Relaxed structures from a DFT study of an O vacancy near the interface of amorphous HfO2 on amorphous In3GaZn2O8

They can include metastable forms and reference structures, such as a clean host or a free molecule. Learned potentials proposed many of the starting structures, and made any amorphous part.

A periodic cell (Ga20Hf80In60O319Zn40), relaxed in HSE06:
519
Lattice="11 11 0 -11 11 0 0 0 26.6804" pbc="T T T"
O 4.328 5.782 0.321
In 1.694 9.267 0.268
O 4.341 16.783 0.317
In 1.696 20.259 0.298
O -5.973 11.051 0.529
O 5.063 11.019 0.564
O -7.55 8.29 0.698
O 3.449 8.292 0.711
Ga 0.809 15.111 0.728
Ga 0.831 4.076 0.762
O -0.498 5.394 0.919
O -0.526 16.484 0.859
In -1.358 1.82 0.974
In -1.378 12.86 0.954
O 0.397 7.792 1.117
Zn -5.919 12.912 1.112
Zn 5.035 12.893 1.114
O 0.19 18.858 1.175
O -3.975 5.312 1.433
Zn -4.109 7.389 1.419
O -3.97 16.434 1.402
O 7.565 9.511 1.479
O -3.582 9.701 1.469
O -2.156 7.366 1.561
Zn 6.933 7.503 1.565
In -1.408 9.412 1.796
In -1.318 20.396 1.848
O 0.603 2.592 1.923
O 0.679 10.223 1.902
In -9.07 11.967 1.934
O 0.573 13.64 1.898
O 1.91 16.109 1.932
O 0.727 21.251 1.906
O 1.935 5.073 1.969
In -6.141 9.537 1.954
In 4.735 9.533 1.988
In 1.839 11.976 2.011
In 3.653 6.529 2.103
In 3.649 17.54 2.09
Zn 7.205 11.363 2.198
Zn -3.782 11.441 2.325
In -2.108 5.276 2.359
Ga 0.726 6.468 2.401
O -7.427 13.173 2.444
O 3.532 13.172 2.433
Zn -5.024 15.193 2.443
In -2.13 16.31 2.368
Ga 0.694 17.486 2.399
O -1.767 11.437 2.473
O 9.213 11.414 2.49
O -4.545 13.332 2.503
O 6.424 13.285 2.505
Zn 5.932 15.135 2.451
O -5.637 7.642 2.747
O -1.857 14.251 2.744
O -1.834 3.213 2.777
O 5.324 7.671 2.792
O -7.872 10.424 2.931
O 3.066 10.444 2.973
O 2.082 18.416 3.193
Zn 3.029 3.834 3.287
O 2.109 7.376 3.255
Zn 3.009 14.843 3.269
O 4.606 5.054 3.436
O 4.59 16.057 3.428
O 5.775 10.711 3.498
O -5.231 10.729 3.552
O -0.52 6.001 3.655
In 1.489 9.25 3.709
O -0.481 16.859 3.657
In 1.548 20.298 3.747
Zn 4.232 11.88 3.839
O -0.774 9.127 3.888
Zn -6.787 11.864 3.863
O -0.677 20.143 3.938
In -0.003 3.356 4.016
Zn 7.74 13.412 3.955
Zn -3.239 13.481 3.985
In -0.022 14.46 3.999
O -3.116 5.643 4.241
O 0.647 1.301 4.336
O 0.654 12.333 4.274
O -3.166 16.582 4.259
In 9.919 11.147 4.545
In -1.066 11.166 4.513
In -1.846 18.427 4.588
In -5.257 6.596 4.66
In 5.712 6.571 4.701
In -1.792 7.407 4.672
O 1.842 4.01 4.759
O 1.855 15.003 4.768
O -3.751 8.114 4.856
O -3.004 11.696 4.936
O 7.189 8.077 4.952
O 7.977 11.68 4.957
In 6.592 9.949 5.314
In -4.381 9.954 5.328
O -7.549 12.309 5.522
O 3.461 12.341 5.493
O -1.205 3.693 5.647
O 3.785 6.897 5.694
O 1.808 9.276 5.749
O -3.96 14.086 5.705
O 7.054 14.102 5.675
O -1.227 14.661 5.654
O 3.798 17.922 5.661
Ga -2.921 4.659 5.848
O -9.16 9.305 5.794
Ga -2.943 15.651 5.882
In 2.576 5.249 6.249
In 1.511 12.17 6.232
In 2.589 16.271 6.233
O -4.702 5.524 6.345
O -6.269 9.708 6.337
O 4.692 9.724 6.301
In -9.491 12.102 6.276
O -4.729 16.49 6.384
Ga -7.656 8.469 6.549
Ga 3.318 8.47 6.52
O -0.351 11.049 6.513
O 10.62 11.02 6.547
O -1.147 18.88 6.502
O -1.129 7.925 6.553
Ga -6.76 11.4 6.932
Ga 4.226 11.417 6.905
Zn -5.521 14.585 6.903
Zn 5.496 14.603 6.87
Zn 0.283 9.178 6.973
In -3.39 12.429 6.958
In 7.598 12.431 6.96
Zn 0.25 20.142 6.954
O -3.565 10.365 7.205
O 7.392 10.369 7.207
O -5.45 12.564 7.418
O 5.539 12.581 7.399
O 3.798 4.237 7.524
O -2.21 5.306 7.455
O 0.992 5.506 7.5
O 3.824 15.266 7.498
O -2.221 16.28 7.485
O 1.002 16.509 7.489
In -0.447 3.961 7.673
In -0.445 14.968 7.67
O 0.83 2.239 7.931
Ga -1.863 7.036 7.943
O -8.282 11.279 7.93
O 2.704 11.298 7.899
O 0.839 13.259 7.917
Ga -1.875 18.027 7.918
O -1.941 2.305 8.074
O -1.934 13.299 8.082
Zn -4.634 6.05 8.168
Zn -4.652 17.046 8.189
O 2.811 8.108 8.259
O 2.838 19.088 8.281
In -0.699 11.576 8.564
In 10.283 11.565 8.576
O 7.524 7.545 8.741
O -3.473 7.554 8.741
O -4.687 15.069 8.837
O 6.327 15.083 8.804
O 0.463 9.76 8.861
O 0.452 20.737 8.852
Zn 1.461 6.719 8.987
Zn 1.458 17.713 8.984
In 7.011 9.646 9.083
In -3.976 9.664 9.092
O -0.605 7.014 9.292
O -0.616 18.011 9.275
Zn -5.584 12.32 9.431
Zn 5.406 12.314 9.409
Zn -8.88 12.922 9.364
Zn 2.125 12.93 9.353
In -8.416 9.773 9.532
In 2.607 9.789 9.518
In 4.301 15.463 9.541
In 4.29 4.456 9.565
O -5.993 10.385 9.579
O 4.99 10.384 9.577
O -1.97 10.034 9.738
O 9.015 10.035 9.736
O -3.717 12.24 9.734
O 7.271 12.256 9.728
In -2.994 3.354 9.751
O -0.98 4.228 9.795
O -5.735 6.411 9.827
O 5.255 6.413 9.84
In -2.988 14.35 9.753
O -0.972 15.225 9.796
O -7.029 13.444 9.901
O 3.977 13.455 9.889
O 2.654 16.646 10.25
O 2.646 5.652 10.258
Ga -0.508 8.794 10.259
Ga -0.52 19.785 10.252
O -0.594 1.186 10.525
O -0.577 12.19 10.518
O 1.309 8.028 10.713
O -8.704 11.433 10.748
O 2.309 11.442 10.736
O 1.304 19.018 10.708
Ga -1.211 5.897 10.781
Ga -1.211 16.895 10.772
In -4.003 7.048 10.982
In 6.995 7.045 10.987
In 3.763 7.18 11.132
In 3.771 18.178 11.115
O 1.636 2.955 11.193
O -3.002 5.261 11.167
O -4.369 9.062 11.162
O 6.624 9.062 11.153
In 8.499 11.574 11.247
O 1.643 13.956 11.187
O -2.999 16.26 11.168
O -1.847 7.654 11.329
In -2.477 11.573 11.25
O -1.848 18.653 11.324
O -7.445 9.136 11.545
Ga -5.852 10.12 11.535
Ga 5.145 10.121 11.538
In -0.403 3.02 11.578
O 3.552 9.141 11.554
In -0.395 14.021 11.578
O -2.497 2.698 11.771
Zn 0.753 11.376 11.844
O -2.489 13.696 11.77
Zn -10.262 11.374 11.85
In -7.452 12.909 11.929
In 3.555 12.914 11.921
O 4.033 4.06 12.113
In 2.02 4.776 12.111
O -0.207 9.682 12.089
O 4.036 15.057 12.116
In 2.027 15.777 12.105
O -0.209 20.675 12.084
O -0.137 5.224 12.171
O -5.589 11.874 12.224
O 5.414 11.873 12.224
O -0.132 16.228 12.165
O -5.605 6.743 12.541
O 5.394 6.744 12.548
In 1.314 8.318 12.786
In 1.315 19.313 12.78
Zn -2.958 4.207 12.906
Zn -2.957 15.205 12.903
O -2.945 10.694 13.025
O 8.05 10.691 13.024
In -1.887 8.791 13.083
In -1.885 19.79 13.081
O -0.176 1.515 13.162
O 2.585 6.588 13.179
O -0.173 12.51 13.157
O 2.587 17.587 13.174
Ga 4.968 5.09 13.271
Ga 4.968 16.092 13.271
O -8.383 12.007 13.573
O 2.616 12.002 13.562
O -5.8 9.853 13.673
O 5.201 9.851 13.676
O -4.612 15.093 13.799
O 6.388 15.095 13.802
O -0.308 7.488 13.863
O -0.307 18.486 13.86
O 1.23 3.933 13.959
Zn -5.134 8.045 13.971
Zn 5.868 8.044 13.978
O 1.231 14.929 13.951
O -3.275 7.745 14.106
O 7.727 7.742 14.102
Hf -4.639 11.411 14.205
Hf 6.361 11.409 14.207
Zn -7.627 10.365 14.331
Zn 3.372 10.365 14.329
O -1.81 4.601 14.42
Hf -0.031 5.579 14.374
O -1.807 15.597 14.417
Hf -0.029 16.576 14.365
Hf 1.191 2.033 14.687
O -8.771 8.769 14.651
O 2.23 8.766 14.659
Zn -1.208 11.733 14.697
Zn 9.79 11.738 14.7
Hf 1.193 13.03 14.681
O 4.318 5.298 15.01
O 4.32 16.301 15.01
O -5.785 12.926 15.096
O 5.217 12.924 15.098
Hf 3.133 6.993 15.344
Hf 3.133 17.997 15.338
O -10.506 10.958 15.397
O 0.497 10.955 15.395
O -2.921 11.452 15.388
O 8.078 11.452 15.387
Zn -2.71 6.717 15.572
Zn -2.709 17.715 15.569
O -0.557 2.446 15.669
O -6.107 7.977 15.67
O 4.893 7.973 15.674
O -0.554 13.442 15.661
O 1.484 5.915 15.825
Hf -5.173 14.896 15.771
Hf 5.825 14.897 15.772
O 1.485 16.914 15.814
O -5.131 10.767 16.183
O 5.872 10.765 16.189
O -8.534 13.382 16.233
O 2.469 13.373 16.229
O -0.992 5.952 16.258
O -7.877 10.72 16.291
O 3.128 10.716 16.289
O -0.99 16.95 16.253
Hf -1.745 3.87 16.438
O -4.041 5.446 16.391
O -3.51 13.809 16.388
O 7.487 13.808 16.392
Hf -1.74 14.866 16.435
O -4.041 16.447 16.388
Hf -9.625 9.743 16.673
Hf 1.379 9.739 16.671
Hf -6.653 12.214 16.844
Hf 4.351 12.21 16.846
O -3.352 7.937 17.069
O 7.645 7.935 17.066
Hf -5.18 8.935 17.193
Hf 5.815 8.931 17.2
O 2.494 7.828 17.272
Hf -3.209 11.919 17.313
Hf 7.789 11.918 17.314
O -6.327 14.393 17.343
O 4.671 14.391 17.344
O 2.489 18.831 17.259
O -0.198 8.293 17.383
O -0.2 19.294 17.378
O 0.138 4.117 17.603
Hf 0.648 6.42 17.646
O 0.147 15.112 17.596
Hf 0.649 17.42 17.631
O -1.523 10.688 17.667
O 9.475 10.691 17.671
Hf 2.016 3.319 17.911
Hf 2.027 14.312 17.906
O -2.363 4.659 18.224
O -1.745 13.081 18.244
O -2.357 15.657 18.22
O -1.753 2.081 18.255
Hf -1.952 8.814 18.345
O -5.051 12.273 18.323
O 5.954 12.27 18.328
Hf -1.954 19.813 18.339
Hf -3.915 6.025 18.354
O -5.683 7.393 18.426
O 5.317 7.393 18.435
Hf -3.912 17.022 18.35
O -6.493 9.897 18.522
O 4.501 9.896 18.53
O -3.771 10.029 18.52
O 7.226 10.022 18.52
O -9.71 10.678 18.476
O 1.301 10.674 18.474
O 2.184 5.186 18.712
O -7.634 12.895 18.677
O 3.375 12.888 18.68
O 2.194 16.186 18.696
O 0.899 2.14 19.128
O 0.909 13.135 19.123
Hf -0.512 0.574 19.232
Hf -0.503 11.568 19.224
O -5.01 15.81 19.334
O 5.983 15.814 19.337
Hf -0.945 3.683 19.438
Hf 3.623 8.149 19.388
Hf -7.369 8.153 19.383
Hf -5.756 13.998 19.442
Hf 5.256 13.994 19.447
Hf -0.937 14.678 19.43
O -0.31 5.885 19.511
O -2.647 7.194 19.505
O -0.299 16.882 19.5
O -2.638 18.189 19.497
O 1.521 18.729 19.744
O 1.51 7.729 19.755
O -0.972 9.498 19.997
Hf -5.095 10.705 20.025
Hf 5.904 10.693 20.03
O -0.976 20.493 19.998
Hf -8.498 11.685 20.086
Hf 2.513 11.673 20.084
O -4.169 13.443 20.509
O 6.832 13.443 20.527
Hf 1.534 5.79 20.636
Hf 1.548 16.781 20.609
O 3.644 17.563 20.642
O -1.163 1.95 20.716
O -2.278 4.501 20.741
O 3.629 6.565 20.654
O -8.27 9.724 20.733
O 2.728 9.714 20.746
O -6.479 12.041 20.721
O 4.527 12.029 20.729
O -1.152 12.943 20.701
O -2.265 15.502 20.738
O -5.916 9.034 20.902
O 5.083 9.034 20.915
O 0.493 4.001 21.036
O -10.355 11.194 21.003
O 0.654 11.19 21
O 0.505 14.995 21.024
Hf -1.691 6.344 21.14
O 4.31 14.68 21.149
Hf -1.679 17.346 21.131
Hf 0.715 9.08 21.195
O -6.695 14.693 21.15
Hf 0.72 20.084 21.174
O -3.677 10.635 21.388
O 7.344 10.643 21.373
O -8.693 12.933 21.715
O 2.322 12.921 21.715
O 0.112 6.991 21.885
O 0.132 17.985 21.868
Hf -3.519 14.498 21.989
Hf 7.506 14.479 22.013
Hf 0.33 2.159 22.081
O -2.943 7.607 22.11
Hf 0.345 13.141 22.065
O -2.935 18.616 22.093
Hf 4.39 5.498 22.227
Hf 4.418 16.484 22.206
O -4.571 5.201 22.397
O -4.59 16.221 22.379
O 2.259 5.641 22.535
O 2.287 16.616 22.506
Hf 3.914 9.145 22.602
Hf -7.075 9.153 22.588
Hf -2.787 9.525 22.671
Hf 8.224 9.53 22.654
Hf 4.169 13.144 22.659
Hf -6.843 13.156 22.652
O 1.973 8.567 22.827
O -0.772 9.414 22.799
O 1.984 19.577 22.807
O -0.759 20.399 22.796
O -2.13 5.351 23.087
O -6.787 11.05 23.117
O 4.221 11.04 23.135
O -2.149 16.365 23.077
O -2.106 2.612 23.311
O -6.205 7.37 23.261
O 4.804 7.373 23.268
O 6.208 13.348 23.282
O -4.806 13.369 23.254
O -2.109 13.618 23.27
O 4.043 4.058 23.638
O 4.057 15.052 23.63
O 0.607 0.681 23.721
O 0.619 11.677 23.726
O 0.424 3.252 23.826
Hf -3.716 6.58 23.806
Hf 1.355 6.872 23.826
O 0.434 14.233 23.805
Hf -3.738 17.597 23.781
Hf 1.412 17.866 23.762
O 7.255 8.657 24.236
O -2.384 10.922 24.248
O -3.712 8.643 24.274
O 8.629 10.908 24.253
Hf -1.275 15.182 24.506
Hf -1.281 4.214 24.573
O -7.788 12.837 24.561
O 3.224 12.83 24.571
Hf -0.485 10.264 24.688
Hf -3.47 12.713 24.674
Hf 7.538 12.689 24.703
Hf -0.474 21.248 24.679
O -7.228 9.212 24.832
O -0.028 16.899 24.803
O -0.056 5.916 24.918
O 3.765 9.209 24.851
O -4.861 11.203 24.943
O -5.225 5.814 25.005
O 5.781 5.826 25.005
O 2.823 6.314 25.035
O 6.151 11.175 24.968
O 2.829 17.304 25.028
O 0.587 8.52 25.239
O 0.631 19.484 25.242
Hf 1.171 1.901 25.266
Hf -6.871 11.127 25.265
Hf 4.141 11.119 25.283
Hf 1.187 12.901 25.269
O -2.951 3.483 25.53
O -2.571 6.23 25.486
O -2.967 14.539 25.462
O -2.547 17.33 25.466
Hf 3.843 4.345 25.603
Hf -6.498 7.402 25.579
Hf 4.504 7.401 25.601
Hf 3.854 15.342 25.596
Hf 7.326 9.836 26.055
Hf -3.698 9.908 26.078
O -1.691 20.083 26.148
O -0.16 0.559 26.189
O -0.399 3.112 26.22
O -1.7 9.164 26.218
O -0.153 11.595 26.191
O -0.412 14.157 26.196
Hf -0.871 18.107 26.186
O 2.163 3.514 26.286
Zn -4.239 4.682 26.313
O 2.152 14.541 26.263
Zn -4.239 15.71 26.31
Hf -0.97 7.12 26.367
O -5.721 14.212 26.397
O 5.266 14.186 26.399
O -8.627 11.303 26.494
O 2.386 11.307 26.521
O -4.964 8.326 26.567
O 6.051 8.308 26.578
O -3.047 11.99 26.618
O 7.948 11.906 26.677
